Relaxed crystal structures

Hf2AlSi3 (Amm2), relaxed in r2SCAN:
{"group": "Amm2", "cell": {"a": 3.683, "b": 3.734, "c": 14.396}, "sites": [["Hf", "2a", 0, 0, 0.102], ["Hf", "2b", 0.5, 0, 0.9037], ["Si", "2a", 0, 0, 0.4457], ["Si", "2b", 0.5, 0, 0.5594], ["Al", "2a", 0, 0, 0.7531], ["Si", "2b", 0.5, 0, 0.2517]]}

Hf3NiAl8 (C2/m), relaxed in r2SCAN:
{"group": "C2/m", "cell": {"a": 9.833, "b": 5.695, "c": 6.943, "beta": 89.35}, "sites": [["Ni", "2a", 0, 0, 0], ["Hf", "2b", 0, 0.5, 0], ["Hf", "4i", 0.1689, 0, 0.3376], ["Al", "4i", 0.6619, 0, 0.3373], ["Al", "4e", 0.25, 0.25, 0], ["Al", "8j", 0.9177, 0.2394, 0.3209]]}

Hf3AlSi2 (Cmcm), relaxed in r2SCAN:
{"group": "Cmcm", "cell": {"a": 3.719, "b": 9.981, "c": 11.363}, "sites": [["Hf", "4c", 0, 0.1443, 0.25], ["Hf", "8f", 0, 0.1482, 0.5787], ["Al", "4c", 0, 0.4195, 0.25], ["Si", "8f", 0, 0.4229, 0.5836]]}

ScHfSi4 (Amm2), relaxed in r2SCAN:
{"group": "Amm2", "cell": {"a": 3.647, "b": 3.69, "c": 14.686}, "sites": [["Hf", "2a", 0, 0, 0.102], ["Sc", "2b", 0.5, 0, 0.8931], ["Si", "2a", 0, 0, 0.4458], ["Si", "2b", 0.5, 0, 0.5487], ["Si", "2a", 0, 0, 0.7459], ["Si", "2b", 0.5, 0, 0.2466]]}

Hf2CuAl9 (P4/mmm), relaxed in r2SCAN:
{"group": "P4/mmm", "cell": {"a": 3.992, "c": 12.106}, "sites": [["Cu", "1c", 0.5, 0.5, 0], ["Al", "1a", 0, 0, 0], ["Al", "4i", 0, 0.5, 0.1548], ["Hf", "2g", 0, 0, 0.3301], ["Al", "2h", 0.5, 0.5, 0.3293], ["Al", "2e", 0, 0.5, 0.5]]}

MgHf2ZnAl8 (Pmmm), relaxed in r2SCAN:
{"group": "Pmmm", "cell": {"a": 4.04, "b": 4.055, "c": 12.267}, "sites": [["Mg", "1a", 0, 0, 0], ["Al", "1f", 0.5, 0.5, 0], ["Al", "2r", 0, 0.5, 0.168], ["Al", "2s", 0.5, 0, 0.168], ["Hf", "2q", 0, 0, 0.3356], ["Al", "2t", 0.5, 0.5, 0.3361], ["Zn", "1g", 0, 0.5, 0.5], ["Al", "1d", 0.5, 0, 0.5]]}

MgHf2ZnAl8 (I-4m2), relaxed in r2SCAN:
{"group": "I-4m2", "cell": {"a": 4.012, "c": 25.125}, "sites": [["Mg", "2a", 0, 0, 0], ["Al", "2b", 0, 0, 0.5], ["Al", "4f", 0, 0.5, 0.0825], ["Al", "4f", 0, 0.5, 0.9176], ["Hf", "4e", 0, 0, 0.1622], ["Al", "4e", 0, 0, 0.3284], ["Zn", "2c", 0, 0.5, 0.25], ["Al", "2d", 0, 0.5, 0.75]]}

MgHf2ZnAl8 (Imm2), relaxed in r2SCAN:
{"group": "Imm2", "cell": {"a": 4.003, "b": 3.995, "c": 25.182}, "sites": [["Mg", "2a", 0, 0, 0], ["Al", "2a", 0, 0, 0.5021], ["Hf", "2a", 0, 0, 0.1649], ["Hf", "2a", 0, 0, 0.8398], ["Al", "2a", 0, 0, 0.3363], ["Al", "2a", 0, 0, 0.6703], ["Al", "2b", 0, 0.5, 0.0834], ["Al", "2b", 0, 0.5, 0.253], ["Al", "2b", 0, 0.5, 0.4206], ["Al", "2b", 0, 0.5, 0.5834], ["Al", "2b", 0, 0.5, 0.753], ["Zn", "2b", 0, 0.5, 0.9214]]}

MgHf2ZnAl8 (Pmm2), relaxed in r2SCAN:
{"group": "Pmm2", "cell": {"a": 4.052, "b": 4.051, "c": 12.238}, "sites": [["Mg", "1a", 0, 0, 0], ["Al", "1d", 0.5, 0.5, 0.0046], ["Al", "1b", 0, 0.5, 0.1702], ["Al", "1c", 0.5, 0, 0.1701], ["Hf", "1a", 0, 0, 0.3414], ["Al", "1d", 0.5, 0.5, 0.338], ["Al", "1b", 0, 0.5, 0.5061], ["Al", "1c", 0.5, 0, 0.506], ["Hf", "1a", 0, 0, 0.6697], ["Al", "1d", 0.5, 0.5, 0.6749], ["Zn", "1b", 0, 0.5, 0.8395], ["Al", "1c", 0.5, 0, 0.8384]]}

LiHf4Zn2Al17 (Cmmm), relaxed in r2SCAN:
{"group": "Cmmm", "cell": {"a": 8.025, "b": 8.061, "c": 12.179}, "sites": [["Li", "2a", 0, 0, 0], ["Al", "2b", 0.5, 0, 0], ["Al", "4e", 0.25, 0.25, 0], ["Al", "8n", 0, 0.2508, 0.163], ["Al", "8o", 0.2508, 0, 0.1627], ["Hf", "4k", 0, 0, 0.3329], ["Hf", "4l", 0, 0.5, 0.3346], ["Al", "8m", 0.25, 0.25, 0.3335], ["Zn", "4j", 0, 0.2496, 0.5], ["Al", "4h", 0.2493, 0, 0.5]]}

MgHf3Zn2Al18 (Pmmm), relaxed in r2SCAN:
{"group": "Pmmm", "cell": {"a": 4.001, "b": 4.045, "c": 24.414}, "sites": [["Mg", "1a", 0, 0, 0], ["Al", "1f", 0.5, 0.5, 0], ["Al", "2r", 0, 0.5, 0.0846], ["Al", "2s", 0.5, 0, 0.0848], ["Al", "2q", 0, 0, 0.1659], ["Al", "2t", 0.5, 0.5, 0.167], ["Al", "2r", 0, 0.5, 0.2487], ["Al", "2s", 0.5, 0, 0.2483], ["Hf", "2q", 0, 0, 0.3347], ["Al", "2t", 0.5, 0.5, 0.3334], ["Zn", "2r", 0, 0.5, 0.4173], ["Al", "2s", 0.5, 0, 0.4173], ["Hf", "1c", 0, 0, 0.5], ["Al", "1h", 0.5, 0.5, 0.5]]}

MgHf3Zn2Al18 (Pmm2), relaxed in r2SCAN:
{"group": "Pmm2", "cell": {"a": 3.976, "b": 3.998, "c": 24.865}, "sites": [["Mg", "1a", 0, 0, 0.0002], ["Al", "1d", 0.5, 0.5, 0.0008], ["Al", "1b", 0, 0.5, 0.0844], ["Al", "1c", 0.5, 0, 0.0843], ["Hf", "1a", 0, 0, 0.1687], ["Al", "1d", 0.5, 0.5, 0.1688], ["Zn", "1b", 0, 0.5, 0.2506], ["Al", "1c", 0.5, 0, 0.2508], ["Hf", "1a", 0, 0, 0.3317], ["Al", "1d", 0.5, 0.5, 0.3353], ["Al", "1b", 0, 0.5, 0.4207], ["Al", "1c", 0.5, 0, 0.4207], ["Al", "1a", 0, 0, 0.507], ["Hf", "1d", 0.5, 0.5, 0.5095], ["Zn", "1b", 0, 0.5, 0.5939], ["Al", "1c", 0.5, 0, 0.5929], ["Al", "1a", 0, 0, 0.6729], ["Al", "1d", 0.5, 0.5, 0.6719], ["Al", "1b", 0, 0.5, 0.7539], ["Al", "1c", 0.5, 0, 0.7538], ["Al", "1a", 0, 0, 0.8345], ["Al", "1d", 0.5, 0.5, 0.8347], ["Al", "1b", 0, 0.5, 0.9156], ["Al", "1c", 0.5, 0, 0.9156]]}

MgHf3Zn2Al18 (Pmm2), relaxed in r2SCAN:
{"group": "Pmm2", "cell": {"a": 4.02, "b": 4.03, "c": 24.346}, "sites": [["Mg", "1a", 0, 0, -0.0007], ["Al", "1d", 0.5, 0.5, -0.0009], ["Al", "1b", 0, 0.5, 0.084], ["Al", "1c", 0.5, 0, 0.0839], ["Hf", "1a", 0, 0, 0.1693], ["Al", "1d", 0.5, 0.5, 0.169], ["Zn", "1b", 0, 0.5, 0.2523], ["Al", "1c", 0.5, 0, 0.2525], ["Hf", "1a", 0, 0, 0.3354], ["Al", "1d", 0.5, 0.5, 0.3354], ["Al", "1b", 0, 0.5, 0.4184], ["Zn", "1c", 0.5, 0, 0.4185], ["Hf", "1a", 0, 0, 0.5012], ["Al", "1d", 0.5, 0.5, 0.5028], ["Al", "1b", 0, 0.5, 0.5878], ["Al", "1c", 0.5, 0, 0.5878], ["Al", "1a", 0, 0, 0.6706], ["Al", "1d", 0.5, 0.5, 0.6697], ["Al", "1b", 0, 0.5, 0.7516], ["Al", "1c", 0.5, 0, 0.7518], ["Al", "1a", 0, 0, 0.8322], ["Al", "1d", 0.5, 0.5, 0.8324], ["Al", "1b", 0, 0.5, 0.9139], ["Al", "1c", 0.5, 0, 0.9138]]}
